Relaxed structures from a DFT study of a free-standing (001) film of 6 cation layers cut from polar orthorhombic (Pca21) HfO2; polar axis c, at +3% biaxial strain, bare, faces named by its polarization as cut

They can include metastable forms, forms that only their symmetry keeps from distorting, and reference structures, such as a clean host or a free molecule. Many lattices were held, and may come from another functional. Learned potentials proposed many of the starting structures, and made any amorphous part.

A bulk crystal (HfO2), relaxed in r2SCAN+rVV10 with the lattice of the film's plane held:
{"group": "Pca2_1", "cell": {"a": 5.381, "b": 5.165, "c": 4.955}, "sites": [["Hf", "4a", 0.0323, 0.2645, 0.2488], ["O", "4a", 0.1351, 0.0654, 0.6046], ["O", "4a", 0.2207, 0.5308, 0.9956]]}

A film (12 Hf and 24 O atoms), relaxed in r2SCAN+rVV10:
36
Lattice="5.1651 0 0 0 5.3815 0 0 0 28.2" pbc="T T F"
O 4.84 1.761 7.014
O 0.318 4.452 7.014
Hf 0.917 0.661 8.04
Hf 4.241 3.352 8.04
O 2.52 1.968 8.776
O 2.638 4.659 8.776
O 0.029 2.163 9.476
O 5.13 4.854 9.476
Hf 3.608 0.754 10.216
Hf 1.551 3.445 10.216
O 2.983 2.494 11.259
O 2.177 5.184 11.26
O 4.741 0.765 11.952
O 0.417 3.457 11.951
Hf 4.108 2.52 12.989
Hf 1.052 5.211 12.989
O 2.538 1.127 13.826
O 2.621 3.818 13.826
O 0.039 1.294 14.374
O 5.121 3.985 14.374
Hf 1.525 2.593 15.211
Hf 3.634 5.284 15.211
O 3.001 1.656 16.248
O 2.16 4.347 16.249
O 0.4 2.62 16.94
O 4.759 5.31 16.941
Hf 4.134 1.669 17.984
Hf 1.026 4.359 17.984
O 2.548 0.26 18.724
O 2.613 2.951 18.724
O 0.057 0.455 19.424
O 5.104 3.146 19.424
Hf 1.66 1.762 20.16
Hf 3.501 4.453 20.16
O 2.903 0.663 21.186
O 2.258 3.354 21.186
